Relaxed surfaces of Pb12O17 (P2/m)

Miller indices refer to the conventional cell with roughly a = 12.3 Å, b = 6.7 Å, c = 12.4 Å, beta = 85.3°. A slab's termination, or an adsorbate's site, needn't be the most stable one. Unless it was free, the lattice is the bulk crystal's, which may come from another functional.

A (001) slab (34 O and 24 Pb atoms), relaxed in r2SCAN:
58
Lattice="6.7073 0 0 0 12.3289 0 0 0 25.97" pbc="T T F"
Pb 0 9.79 7.405
Pb 3.354 7.039 7.787
O 1.695 8.492 8.07
O 5.012 8.492 8.07
O 3.354 2.232 8.305
O 0 3.14 8.357
Pb 3.354 12.028 8.493
Pb 0 5.462 8.768
O 1.625 0.417 9.649
O 5.083 0.417 9.649
Pb 1.672 2.522 9.599
Pb 5.035 2.522 9.599
O 0 10.118 9.602
O 1.694 4.671 9.999
O 5.013 4.671 9.999
O 3.354 7.308 10.043
Pb 1.673 8.787 10.245
Pb 5.035 8.787 10.245
O 3.354 10.232 10.286
O 0 7.448 10.63
O 0 2.297 11.122
O 3.354 2.682 11.194
Pb 0 12.128 11.174
Pb 3.354 5.171 11.38
O 1.727 9.234 12.338
O 4.98 9.234 12.338
Pb 0 4.102 12.499
Pb 3.354 10.652 12.812
O 1.995 0 12.985
O 4.712 0 12.985
Pb 3.354 1.677 13.158
Pb 0 8.227 13.471
O 1.727 3.094 13.632
O 4.98 3.094 13.632
Pb 3.354 7.158 14.59
Pb 0 0.201 14.796
O 3.354 9.647 14.776
O 0 10.032 14.848
O 0 4.881 15.34
O 3.354 2.097 15.684
Pb 1.673 3.542 15.725
Pb 5.035 3.542 15.725
O 3.354 5.021 15.927
O 1.694 7.658 15.971
O 5.013 7.658 15.971
O 1.625 11.912 16.321
O 5.083 11.912 16.321
O 0 2.211 16.368
Pb 1.672 9.807 16.371
Pb 5.035 9.807 16.371
Pb 0 6.866 17.202
Pb 3.354 0.301 17.477
O 0 9.189 17.613
O 3.354 10.097 17.665
O 1.695 3.837 17.9
O 5.012 3.837 17.9
Pb 3.354 5.29 18.183
Pb 0 2.539 18.565

A (100) slab (34 O and 24 Pb atoms), relaxed in r2SCAN:
58
Lattice="6.7073 0 0 0 12.3947 0 0 0 26.5173" pbc="T T F"
Pb 0 8.438 7.643
Pb 3.354 11.228 8.236
O 1.669 9.714 8.394
O 5.038 9.714 8.394
O 3.354 3.281 8.542
O 0 2.357 8.575
Pb 3.354 5.941 8.809
Pb 0 12.298 9.035
Pb 1.673 2.929 9.802
Pb 5.034 2.929 9.802
O 0 7.848 9.813
O 1.709 5.098 10.01
O 4.998 5.098 10.01
O 1.794 0.751 10.138
O 4.914 0.751 10.138
O 3.354 7.808 10.361
Pb 1.683 9.191 10.513
Pb 5.025 9.191 10.513
O 3.354 10.744 10.469
O 0 10.601 10.791
O 0 3.305 11.227
Pb 0 5.702 11.301
O 3.354 2.662 11.411
Pb 3.354 0.365 11.618
O 1.63 8.991 12.584
O 5.077 8.991 12.584
Pb 3.354 4.375 12.911
Pb 0 1.848 13.178
O 1.99 0 13.259
O 4.717 0 13.259
Pb 0 10.547 13.34
Pb 3.354 8.019 13.607
O 1.63 3.404 13.933
O 5.077 3.404 13.933
Pb 3.354 12.03 14.899
O 3.354 9.733 15.107
Pb 0 6.693 15.216
O 0 9.089 15.29
O 0 1.793 15.726
O 3.354 1.651 16.049
Pb 1.683 3.204 16.004
Pb 5.025 3.204 16.004
O 3.354 4.587 16.157
O 1.794 11.644 16.379
O 4.914 11.644 16.379
O 1.709 7.297 16.508
O 4.998 7.297 16.508
O 0 4.547 16.704
Pb 1.673 9.465 16.716
Pb 5.034 9.465 16.716
Pb 0 0.097 17.482
Pb 3.354 6.454 17.708
O 0 10.038 17.942
O 3.354 9.114 17.976
O 1.669 2.68 18.123
O 5.038 2.68 18.123
Pb 3.354 1.167 18.281
Pb 0 3.956 18.875

A (210) slab (102 O and 72 Pb atoms), relaxed in r2SCAN:
174
Lattice="12.3947 0 0 -0.9556 18.1945 0 0 0 29.0754" pbc="T T F"
O 8.263 6.273 7.328
O 1.574 15.345 7.482
Pb 4.95 3.161 7.788
Pb 9.7 8.004 7.957
Pb 3.018 16.923 7.951
O 4.415 5.179 8.424
O 0.526 12.168 8.536
O 6.371 14.049 8.582
O 7.038 3.167 8.759
O 8.805 11.879 8.843
O 0.303 4.79 8.874
Pb 8.089 5.066 8.917
Pb 1.839 13.928 8.919
O 10.52 13.963 8.899
Pb 8.378 14.087 8.897
O 3.026 2.921 9.007
Pb 5.049 7.295 9.041
Pb 2.082 10.564 9.031
O 8.865 16.248 8.963
Pb 2.332 5.005 9.064
O 2.601 7.172 9.072
Pb 11.27 16.103 9.138
Pb 8.995 1.895 9.179
O 11.413 9.687 9.239
Pb 10.925 11.791 9.212
O 8.261 8.879 9.455
O 1.844 17.881 9.628
O 9.837 6.56 9.714
O 3.034 12.461 9.686
O 3.432 15.55 9.663
Pb 7.14 10.745 9.976
Pb 1.599 1.555 10.055
O 9.232 3.808 10.277
O 6.896 6.125 10.329
O 0.642 14.929 10.426
Pb 5.38 14.431 10.568
Pb 11.549 5.334 10.704
O 7.955 14.43 10.998
O 6.134 16.593 11.023
Pb 8.272 16.6 11.012
O 9.013 0.651 11.061
Pb 8.382 7.542 11.111
O 4.351 7.684 11.147
O 2.218 5.268 11.222
Pb 2.212 7.486 11.17
O 1.724 9.749 11.198
Pb 2.051 16.447 11.221
Pb 6.168 0.403 11.253
O 0.066 7.431 11.265
O 11.301 11.579 11.28
O 10.454 16.452 11.259
Pb 11.754 9.473 11.403
O 8.144 11.488 11.83
O 2.63 2.195 11.934
O 6.989 8.883 12.113
Pb 7.864 4.092 12.228
Pb 3.86 4.067 12.311
O 9.869 8.744 12.26
Pb 9.551 13.259 12.333
Pb 0.785 13.364 12.418
O 0.572 17.633 12.394
O 3.48 17.664 12.368
O 8.729 6.096 12.669
O 2.365 15 12.711
O 7.103 0.878 13.228
Pb 5.166 7.898 13.178
O 8.572 16.891 13.219
Pb 11.105 16.854 13.249
Pb 9.254 0.906 13.255
O 2.497 7.799 13.326
Pb 8.382 10.053 13.346
O 9.541 3.085 13.39
Pb 2.181 9.972 13.443
Pb 3.003 0.75 13.453
O 11.399 0.759 13.46
O 0.043 9.829 13.469
Pb -0.059 2.818 13.626
O 4.323 9.938 13.579
O 2.469 12.107 13.664
O -0.666 14.736 13.678
Pb 5.154 12.011 13.765
O 8.197 13.894 14.073
O 2.787 4.666 14.192
O 9.835 11.468 14.248
O 4.427 2.247 14.263
Pb 10.041 6.924 14.286
Pb 3.426 15.729 14.517
Pb 7.057 15.715 14.558
O 1.604 1.781 14.827
Pb 1.398 6.325 14.789
O 7.012 11.003 14.812
O 8.652 8.584 14.883
O 2.287 17.55 15.003
Pb 6.285 1.238 15.31
O 8.97 1.142 15.412
Pb 11.498 10.432 15.449
O 11.149 16.708 15.398
O 7.116 3.312 15.496
Pb 9.258 3.277 15.632
O 11.396 3.42 15.607
O 0.04 12.491 15.616
Pb 8.436 12.5 15.623
Pb 3.057 3.196 15.73
O 8.942 5.451 15.75
O 1.898 10.164 15.685
Pb 2.185 12.344 15.82
O 4.336 12.372 15.848
Pb -0.621 14.589 15.827
Pb 6.273 5.351 15.897
O 1.912 14.553 15.856
O 2.71 7.153 16.406
O 8.118 16.444 16.365
O 7.004 13.78 16.707
O 9.911 13.811 16.682
Pb 9.699 18.08 16.657
Pb 0.932 18.185 16.742
O 1.57 4.505 16.816
Pb 3.575 9.158 16.847
Pb 7.579 9.182 16.765
O 4.45 4.366 16.963
O 8.809 11.054 17.141
O 3.295 1.761 17.245
Pb 12.08 3.777 17.672
O 0.138 1.671 17.795
O 11.373 5.818 17.81
Pb 5.271 12.846 17.823
O 0.029 14.992 17.816
O 9.715 3.5 17.877
O 7.088 5.565 17.929
Pb 9.227 5.764 17.906
O 9.221 7.981 17.854
Pb 8.432 14.996 17.854
Pb 3.057 5.708 17.964
O 2.427 12.598 18.014
Pb 2.212 14.844 18.064
O 4.35 14.851 18.053
O 2.528 17.014 18.077
Pb -0.11 7.916 18.371
Pb 5.103 17.013 18.507
O 9.842 16.514 18.649
O 4.543 7.125 18.747
O 2.207 9.441 18.798
Pb 9.84 11.695 19.02
Pb 4.299 2.504 19.099
O 8.405 0.788 19.39
O 1.603 6.689 19.362
O 8.639 13.563 19.447
O 7.051 15.893 19.413
O 3.178 4.371 19.621
O 0.026 3.562 19.836
Pb 0.515 1.458 19.863
Pb 2.444 11.355 19.897
Pb -0.786 15.341 19.938
Pb 9.358 2.685 20.044
Pb 6.39 5.954 20.035
O 8.838 6.077 20.004
Pb 9.108 8.244 20.011
O 8.413 10.328 20.069
O 1.618 15.196 20.113
O 2.634 1.371 20.233
Pb 3.35 8.184 20.159
O 11.136 8.46 20.202
Pb 2.105 17.357 20.179
O -0.037 17.481 20.177
Pb 8.645 17.515 20.157
O 4.401 10.083 20.316
O 10.913 1.082 20.54
O 4.113 17.395 20.493
O 7.024 8.07 20.652
Pb 1.739 5.246 21.119
Pb 7.465 14.52 21.125
Pb 6.489 10.089 21.288
O 8.91 16.099 21.593
O 3.176 6.976 21.748

A (210) slab (170 O and 120 Pb atoms), relaxed in r2SCAN:
290
Lattice="12.3947 0 0 -0.9556 18.1945 0 0 0 38.1381" pbc="T T F"
O 8.235 6.283 7.287
O 1.624 15.357 7.485
Pb 4.898 3.135 7.824
Pb 9.668 8.008 7.918
Pb 3.05 16.945 7.978
O 4.353 5.163 8.417
O 0.543 12.187 8.557
O 6.391 14.078 8.584
O 7.01 3.175 8.748
O 8.814 11.922 8.809
O 0.255 4.753 8.878
Pb 8.049 5.077 8.878
Pb 1.876 13.942 8.925
O 10.541 13.996 8.9
Pb 8.402 14.14 8.882
Pb 4.967 7.283 9.034
O 8.893 16.297 8.951
O 3.004 2.905 9.089
Pb 2.28 4.974 9.094
O 2.535 7.141 9.093
Pb 2.079 10.568 9.055
Pb 11.306 16.132 9.143
Pb 8.98 1.906 9.16
O 11.403 9.712 9.212
Pb 10.929 11.817 9.199
O 8.221 8.9 9.405
O 9.792 6.571 9.676
O 3.051 12.461 9.695
O 3.463 15.565 9.682
O 1.878 17.893 9.667
Pb 7.131 10.798 9.898
Pb 1.582 1.52 10.133
O 9.215 3.83 10.238
O 6.854 6.129 10.293
O 0.668 14.959 10.413
Pb 5.43 14.47 10.585
Pb 11.482 5.316 10.689
O 7.97 14.485 10.979
O 6.166 16.639 11.022
Pb 8.308 16.652 11.004
O 9.041 0.697 11.061
Pb 8.325 7.563 11.057
Pb 2.151 7.458 11.193
O 4.291 7.642 11.154
O 1.68 9.726 11.213
Pb 6.177 0.432 11.281
O 2.161 5.243 11.253
O 0.004 7.423 11.268
O 11.266 11.584 11.273
Pb 2.088 16.452 11.25
O 10.483 16.484 11.261
Pb 11.725 9.479 11.374
O 8.091 11.503 11.787
O 2.59 2.176 12.023
O 6.944 8.872 12.106
Pb 7.868 4.107 12.199
O 9.816 8.769 12.2
Pb 3.819 4.05 12.346
Pb 9.526 13.272 12.329
Pb 0.756 13.366 12.364
O 0.609 17.622 12.426
O 3.514 17.664 12.416
O 8.705 6.127 12.617
O 2.357 14.99 12.728
O 7.154 0.941 13.23
Pb 5.123 7.905 13.167
O 8.59 16.925 13.215
Pb 9.313 0.947 13.259
Pb 8.324 10.075 13.306
Pb 11.135 16.836 13.27
O 11.448 0.771 13.417
O 9.595 3.152 13.356
O 2.434 7.759 13.359
Pb 3.027 0.72 13.529
O -0.025 9.799 13.466
Pb 2.117 9.934 13.478
O 4.26 9.938 13.488
O -0.734 14.667 13.617
Pb 0.018 2.809 13.677
Pb 5.077 12.007 13.699
O 2.369 12.077 13.655
O 8.12 13.914 14.039
Pb 10.119 6.997 14.118
O 2.745 4.642 14.237
O 9.766 11.495 14.224
O 4.43 2.263 14.296
Pb 7.04 15.781 14.506
Pb 3.381 15.694 14.568
Pb 1.37 6.292 14.836
O 6.944 10.993 14.775
O 1.615 1.755 14.897
O 8.776 8.647 14.855
O 2.288 17.535 15.086
Pb 6.362 1.325 15.308
O 8.969 1.255 15.396
Pb 11.381 10.404 15.413
O 11.288 16.66 15.401
O 7.168 3.423 15.475
Pb 9.326 3.398 15.562
Pb 8.33 12.515 15.586
O 11.468 3.293 15.716
O 9.075 5.574 15.678
O 1.925 10.12 15.713
O -0.046 12.453 15.679
Pb 3.067 3.189 15.784
Pb 6.268 5.425 15.849
Pb 2.108 12.312 15.802
O 4.255 12.413 15.765
Pb -0.641 14.571 15.8
O 1.785 14.557 15.834
O 8.091 16.453 16.329
O 2.627 7.103 16.502
O 6.933 13.758 16.723
O 9.856 13.796 16.658
Pb 10.534 0.017 16.778
Pb 3.694 9.06 16.819
Pb 7.734 9.119 16.785
Pb 0.842 18.191 16.825
O 4.5 4.407 16.929
O 1.572 4.398 16.953
O 8.778 11.09 17.125
O 3.263 1.743 17.29
O 9.619 3.628 17.781
Pb 12.09 3.591 17.82
O 7.17 5.806 17.843
Pb 9.325 5.87 17.83
Pb 5.133 12.79 17.764
Pb 8.345 15.016 17.831
O 11.472 5.711 17.947
O 9.532 8.085 17.882
O -0.048 14.914 17.896
Pb 3.081 5.664 18.046
O 2.334 12.626 17.956
O 4.254 14.812 18.02
Pb 2.102 14.812 18.058
O -0.001 1.469 18.162
Pb 0.056 7.744 18.225
Pb 5.087 16.896 18.245
O 2.426 16.962 18.178
O 9.078 0.643 18.515
Pb 10.137 11.963 18.666
O 9.786 16.457 18.72
O 4.464 7.217 18.819
O 2.637 9.542 18.752
Pb 4.357 2.436 19.079
Pb 8.037 2.509 19.059
O 6.975 15.923 19.32
O 1.653 6.682 19.418
O 8.802 13.598 19.386
Pb 1.302 11.177 19.472
O 3.316 4.303 19.623
Pb 6.352 6.244 19.893
Pb 11.383 15.395 19.913
O 0.001 3.477 19.976
O 9.013 6.177 19.96
O 7.186 8.328 20.118
Pb 9.337 8.328 20.08
Pb 8.358 17.476 20.092
O 11.487 8.226 20.242
O 9.105 10.514 20.182
O -0.033 17.429 20.191
Pb 0.305 1.354 20.318
Pb 3.094 8.124 20.307
O 1.907 15.054 20.256
Pb 2.114 17.27 20.308
O 4.269 17.334 20.296
O 2.776 1.317 20.357
Pb 6.306 10.349 20.374
O 9.132 3.202 20.848
O 2.661 12.049 21.013
O 7.895 0.538 21.209
O 10.823 0.548 21.185
Pb 10.597 4.948 21.313
Pb 7.745 14.08 21.32
Pb 1.861 4.928 21.36
O 4.506 9.382 21.415
Pb 3.705 14.021 21.354
O 1.583 9.344 21.48
O 8.812 16.037 21.636
O 3.348 6.686 21.809
Pb -0.314 8.569 22.338
O 9.654 8.583 22.304
Pb 9.331 10.828 22.337
Pb 5.171 17.715 22.289
O 0.927 1.652 22.422
Pb 9.328 1.756 22.354
O 7.184 10.727 22.373
O 9.514 13.02 22.425
O 11.485 10.687 22.459
O 2.364 17.566 22.46
Pb 3.069 1.547 22.576
Pb 3.109 10.624 22.552
O 5.226 1.522 22.663
O 3.426 3.69 22.742
O 0.151 6.479 22.737
Pb 0.059 12.735 22.725
Pb 6.032 3.621 22.83
O 9.151 5.605 23.052
O 10.78 3.19 23.241
O 2.663 14.493 23.283
Pb 10.069 16.848 23.302
O 4.495 12.147 23.363
Pb 4.399 7.359 23.632
Pb 8.058 7.446 23.57
O 7.964 2.683 23.842
O 9.65 0.304 23.901
O 1.674 11.644 23.914
Pb 1.321 16.143 24.02
O 3.319 9.226 24.099
Pb 6.362 11.133 24.439
Pb -0.018 2.136 24.461
O -0.222 8.473 24.521
O 9.07 11.062 24.483
Pb 9.367 4.225 24.609
O 7.179 13.202 24.65
O 0.946 4.175 24.721
Pb 9.322 13.205 24.66
O 11.464 13.341 24.672
O 2.8 1.793 24.782
Pb 3.115 13.065 24.832
O 9.005 15.381 24.779
Pb 3.082 3.998 24.879
O 5.241 4.004 24.908
O 2.849 6.214 24.923
Pb 0.304 6.304 24.868
Pb 6.317 15.235 24.971
O 9.083 8.15 25.41
O 2.734 17.012 25.521
O 7.925 5.475 25.722
O 10.83 5.518 25.712
Pb 8.575 0.895 25.792
Pb 10.683 9.774 25.774
Pb 1.913 9.868 25.809
Pb 4.526 0.838 25.939
O 1.623 14.37 25.938
O 4.495 14.267 26.032
O 9.805 2.769 26.115
O 3.348 11.637 26.351
Pb -0.286 13.661 26.765
Pb 6.217 4.514 26.857
O 0.956 6.656 26.877
Pb 9.352 6.688 26.888
O 0.173 11.556 26.865
O 9.759 13.414 26.925
Pb 9.288 15.682 26.945
O 11.435 15.717 26.87
O 9.278 17.897 26.885
O 7.148 15.498 26.984
O 3.354 4.248 27.077
Pb 3.131 6.488 27.134
O 5.274 6.5 27.116
Pb 3.114 15.577 27.081
O 3.47 8.655 27.159
Pb -0.042 17.823 27.449
Pb 6.009 8.67 27.553
O 10.771 8.18 27.726
O 4.586 17.011 27.845
O 3.179 1.115 27.9
Pb 10.812 3.426 28.005
Pb 4.308 12.341 28.24
O 8.388 10.679 28.443
O 9.562 5.247 28.471
O 7.976 7.575 28.456
O 1.647 16.569 28.462
O 3.218 14.239 28.733
Pb 0.511 11.322 28.939
O 0.036 13.428 28.926
O 9.391 2.041 29.049
Pb 3.415 3.04 28.978
Pb 0.133 7.008 28.995
O 8.904 15.998 29.045
Pb 9.159 18.166 29.044
Pb 9.36 12.572 29.083
Pb 6.472 15.857 29.104
O 2.546 6.842 29.187
O 0.898 9.144 29.238
Pb 9.563 9.198 29.213
O 12.14 0.192 29.261
Pb 3.037 8.999 29.256
O 2.625 11.218 29.329
Pb 3.39 18.063 29.26
O 5.385 1.771 29.39
O 5.048 9.062 29.554
O 10.896 10.953 29.581
O 7.087 17.977 29.721
Pb 8.389 6.195 30.16
Pb 1.771 15.132 30.22
Pb 7.496 1.81 30.314
O 9.815 7.783 30.653
O 3.204 16.857 30.851

A (010) slab (68 O and 48 Pb atoms), relaxed in r2SCAN with the first 45 atoms held:
116
Lattice="12.3289 0 0 0.9607 12.3575 0 0 0 27.553" pbc="T T F"
Pb 8.162 0.452 11.919
Pb 0.183 1.815 11.919
O 9.917 1.877 11.919
O 4.944 2.453 11.919
O 2.179 3.186 11.919
Pb 6.585 4.151 11.919
O 9.331 4.743 11.919
Pb 2.412 5.775 11.919
Pb 10.878 6.582 11.919
O 3.959 7.615 11.919
Pb 6.705 8.207 11.919
O 11.111 9.172 11.919
O 8.345 9.904 11.919
O 3.373 10.481 11.919
Pb 13.106 10.543 11.919
Pb 5.128 11.905 11.919
O 11.82 3.381 13.544
O 1.47 8.977 13.544
O 3.116 0.629 13.636
Pb 3.51 2.748 13.59
O 7.598 3.018 13.577
Pb 9.73 3.341 13.589
O 3.6 4.903 13.621
O 9.689 7.454 13.621
Pb 3.56 9.016 13.589
O 5.692 9.34 13.577
Pb 9.78 9.609 13.59
O 10.174 11.729 13.636
O 0 0 13.917
Pb 1.694 0.166 15.272
Pb 6.956 1.708 15.272
O 9.646 1.83 15.272
O 1.997 2.582 15.272
O 4.909 2.878 15.272
Pb 0.485 4.333 15.272
O 9.804 4.748 15.272
Pb 4.816 5.74 15.272
Pb 8.474 6.617 15.272
O 3.486 7.61 15.272
Pb 12.804 8.024 15.272
O 8.38 9.479 15.272
O 11.293 9.775 15.272
O 3.643 10.528 15.272
Pb 6.334 10.649 15.272
Pb 11.596 12.191 15.272
O 0 0 7.44
Pb 12.13 3.105 8.016
Pb 1.16 9.253 8.016
Pb 4.071 5.587 8.143
Pb 9.219 6.77 8.143
Pb 7.132 2.96 8.279
Pb 6.158 9.398 8.279
O 10.156 1.882 8.554
O 3.134 10.475 8.554
O 1.812 2.297 8.66
O 11.478 10.061 8.66
Pb 1.662 0.154 8.83
O 8.585 4.69 8.808
O 4.704 7.668 8.808
Pb 11.628 12.203 8.83
O 5.112 3.658 8.918
O 8.177 8.699 8.918
O 3.055 4.978 9.943
O 10.234 7.379 9.943
O 3.366 0.647 10.089
O 11.71 3.647 10.098
O 1.579 8.71 10.098
O 9.924 11.71 10.089
O 0 0 10.172
Pb 3.5 2.833 10.181
Pb 9.79 9.525 10.181
Pb 9.644 3.382 10.259
Pb 3.646 8.976 10.259
O 7.607 2.659 10.416
O 5.682 9.698 10.416
O 0 0 16.648
O 3.134 0.626 16.903
Pb 3.495 2.748 16.915
O 7.581 3.087 16.91
Pb 9.703 3.333 16.931
O 3.534 4.909 16.899
O 9.755 7.449 16.899
Pb 3.586 9.025 16.931
O 5.709 9.27 16.91
Pb 9.795 9.61 16.915
O 10.156 11.732 16.903
O 11.814 3.328 17.039
O 1.475 9.03 17.039
O 4.991 2.47 18.507
O 8.298 9.888 18.507
O 9.843 1.843 18.595
O 2.125 3.134 18.589
Pb 6.595 4.19 18.641
O 9.314 4.771 18.576
O 3.975 7.586 18.576
Pb 6.694 8.167 18.641
O 11.165 9.223 18.589
O 3.446 10.514 18.595
Pb 8.095 0.375 18.687
Pb 12.411 1.895 18.707
Pb 2.5 5.712 18.747
Pb 10.789 6.645 18.747
Pb 0.878 10.462 18.707
Pb 5.195 11.982 18.687
Pb 3.584 2.748 20.162
Pb 9.59 3.321 20.202
Pb 3.7 9.036 20.202
Pb 9.706 9.609 20.162
O 7.611 3.004 20.304
O 3.865 4.723 20.327
O 9.424 7.635 20.327
O 5.679 9.353 20.304
O 3.283 0.799 20.422
O 11.548 3.364 20.449
O 1.742 8.993 20.449
O 10.007 11.559 20.422

A (110) slab (68 O and 48 Pb atoms), relaxed in r2SCAN with the first 46 atoms held:
116
Lattice="12.3947 0 0 -0.9556 14.0028 0 0 0 26.6073" pbc="T T F"
Pb 10.152 7.578 11.188
Pb 9.383 3.685 11.396
Pb 8.309 10.701 11.401
Pb 10.571 0.037 11.483
O 11.526 3.507 11.545
O 7.227 3.633 11.459
O 4.212 10.37 11.546
O -0.087 10.496 11.46
Pb 0.868 13.966 11.523
Pb 3.13 3.302 11.604
Pb 2.056 10.318 11.61
Pb 1.287 6.425 11.817
O 9.145 5.707 12.209
Pb 6.299 5.431 12.36
O 8.797 8.863 12.418
O 2.389 12.313 12.425
Pb 4.989 12.285 12.44
O 3.331 1.454 12.561
O 9.755 11.764 12.724
O 1.616 4.079 13.098
O 4.538 4.139 13.065
O 6.943 11.056 13.111
O 9.064 0.103 13.298
O 0 0.957 13.257
Pb 11.311 10.325 13.51
Pb 12.098 3.078 13.644
O 9.665 3.178 13.589
O 2.642 6.764 13.563
O 1.874 9.843 13.773
Pb 9.383 5.297 14.35
Pb 8.309 12.301 14.335
Pb 8.037 1.736 14.376
O 11.526 5.075 14.419
O 7.227 5.215 14.359
Pb 7.746 8.693 14.4
Pb 4.358 1.476 14.518
Pb 3.693 8.522 14.493
Pb 2.056 11.919 14.544
O 4.212 12.001 14.534
O -0.087 12.141 14.475
Pb 3.13 4.914 14.559
O 9.565 7.373 15.121
Pb 0.297 0.135 15.25
O 2.729 0.035 15.304
O 8.797 10.452 15.33
Pb 0.128 6.89 15.384
O 8.392 10.592 7.316
O -0.454 11.965 7.422
Pb 1.992 12.451 7.617
O 1.7 0.381 7.7
O 2.247 3.63 7.824
O 8.854 13.885 7.772
Pb 11.066 13.816 8.011
O 1.594 6.553 8.31
O 11.52 1.904 8.417
O 7.242 2.15 8.401
O 3.807 9.02 8.408
Pb 7.214 12.21 8.364
Pb 3.414 5.452 8.461
Pb 8.492 9.035 8.546
Pb 9.361 1.823 8.618
Pb 2.996 1.873 8.552
O -0.201 8.985 8.563
Pb 1.82 8.585 8.68
O 4.243 0.232 8.826
Pb 7.055 4.294 9.106
O 9.31 3.968 9.178
Pb 0.197 3.758 9.329
O 8.67 7.253 9.434
Pb -0.611 10.886 9.387
O 1.643 11.1 9.438
O 6.93 9.959 9.789
O 4.563 2.867 9.898
O 11.218 12.888 9.913
O 9.857 9.927 9.98
Pb 5.986 1.141 10.113
O 1.699 2.2 10.281
Pb 4.966 8.686 10.285
O 8.087 12.522 10.385
O 2.688 5.12 10.621
O 9.093 1.623 10.689
O 2.243 8.33 10.835
O 4.653 6.12 15.633
O -0.105 2.288 15.672
O 3.337 3.141 15.726
O 6.947 13.13 15.742
O 9.814 13.24 15.73
O 1.786 5.46 16.239
O 9.051 1.78 16.395
Pb 6.629 4.732 16.483
O 9.051 4.842 16.453
O 2.421 8.288 16.487
O 2.258 11.518 16.737
Pb 5.229 12.148 16.7
O 5.067 0.146 16.802
Pb 10.136 10.499 17.12
Pb 9.413 6.906 17.226
Pb 10.684 2.983 17.278
Pb 3.585 6.694 17.368
O 11.443 6.777 17.385
Pb 2.076 13.568 17.44
O -0.058 13.797 17.384
Pb 8.253 13.856 17.384
Pb 2.064 3.623 17.524
O 7.315 6.535 17.743
O 8.748 8.856 17.913
O 4.652 8.426 18.085
Pb 2.681 9.767 18.111
O 9.363 12.213 18.329
O 6.418 13.53 18.421
O 10.638 1.008 18.531
O 3.503 5.036 18.515
Pb 5.782 1.012 18.741
Pb 6.796 8.278 18.966
Pb 10.997 13.461 19.231
O 2.884 13.915 19.276

A (11-1) slab (68 O and 48 Pb atoms), relaxed in r2SCAN with the first 50 atoms held:
116
Lattice="14.0353 0 0 -2.3614 13.8939 0 0 0 24.2918" pbc="T T F"
O 3.976 4.464 10.105
Pb 9.046 6.39 10.103
Pb 0.729 13.065 10.17
Pb 8.014 13.386 10.168
O 11.916 1.142 10.263
O 5.915 2.286 10.297
O 3.477 7.638 10.348
Pb 2.118 5.663 10.531
Pb 9.389 10.012 10.605
O -1.406 13.091 10.584
Pb 10.954 3.075 10.819
Pb 2.328 9.468 10.843
Pb 3.882 2.54 11.076
Pb 5.89 8.764 11.244
O 7.331 10.632 11.166
Pb -1.185 8.587 11.3
Pb 0.161 1.654 11.394
O 10.215 5.018 11.523
O 9.325 8.063 11.527
O 1.598 11.506 11.502
O 1.914 3.309 11.616
O 4.207 10.216 11.592
Pb 7.713 1.692 11.701
O 12.811 3.548 11.654
O 3.558 0.55 11.842
O 8.116 13.343 12.45
O -1.137 10.345 12.638
Pb 3.961 12.201 12.59
O 7.467 3.678 12.7
O 9.76 10.585 12.676
O 10.076 2.388 12.789
O 2.349 5.831 12.765
O 1.459 8.876 12.769
Pb 11.513 12.24 12.898
Pb 5.784 5.13 13.047
Pb 12.859 5.307 12.992
O 4.343 3.262 13.126
Pb 7.792 11.354 13.216
Pb 9.345 4.426 13.449
Pb 0.72 10.819 13.473
O 13.08 0.802 13.707
Pb 2.284 3.882 13.687
Pb 9.556 8.231 13.761
O 8.196 6.256 13.944
O 5.759 11.608 13.995
O -0.243 12.752 14.029
Pb 3.66 0.508 14.124
Pb 10.945 0.829 14.122
Pb 2.628 7.504 14.189
O 7.698 9.43 14.187
O 11.359 10.615 7.3
Pb 1.696 1.353 7.428
O 5.277 2.845 7.446
O 2.218 7.617 7.381
Pb 7.125 8.495 7.428
O -1.148 7.694 7.468
O 10.68 0.795 7.64
Pb 0.696 9.288 7.602
O 13.917 0.027 7.829
Pb 8.883 2.088 7.783
O 5.602 6.798 7.784
Pb 11.174 8.701 8.11
O 7.46 0.373 8.164
Pb 12.443 1.657 8.208
O 0.199 2.698 8.33
Pb 3.961 8.056 8.301
Pb 5.513 1.105 8.495
O -0.049 12.009 8.48
Pb 12.798 5.582 8.642
O 11.441 3.628 8.743
O 9.013 8.772 8.746
Pb 5.832 4.521 8.802
O 3.037 10.074 8.794
Pb 11.841 12.03 8.839
O 5.754 9.266 8.963
O 10.983 6.761 9.142
Pb 4.586 11.714 9.073
O 3.231 1.263 9.205
O 2.781 13.09 9.337
O 9.804 11.97 9.842
O 0.528 8.928 9.879
O 11.525 9.793 9.975
O 9.076 2.318 10.071
O 2.598 11.576 14.221
O 0.148 4.101 14.317
O 1.87 1.923 14.45
O 11.146 4.966 14.412
O 8.893 0.804 14.955
O 0.691 7.133 15.149
O 8.443 12.631 15.087
Pb 7.088 2.18 15.219
O 5.92 4.628 15.329
Pb -0.167 1.864 15.453
O 8.637 3.82 15.498
O 2.661 5.122 15.546
Pb 5.842 9.373 15.49
O 0.232 10.266 15.549
Pb -1.124 8.312 15.65
O 11.723 1.885 15.812
Pb 6.161 12.789 15.797
Pb 7.713 5.838 15.991
O 11.475 11.196 15.962
Pb -0.769 12.237 16.084
O 4.214 13.521 16.128
Pb 0.5 5.193 16.182
O 6.071 7.095 16.508
Pb 2.791 11.806 16.509
O -2.244 13.867 16.463
Pb 10.978 4.606 16.689
O 0.994 13.099 16.652
O 12.822 6.2 16.824
O 6.397 11.049 16.846
Pb 4.549 5.399 16.864
O 9.456 6.277 16.911
Pb 9.978 12.541 16.864
O 0.315 3.279 16.992
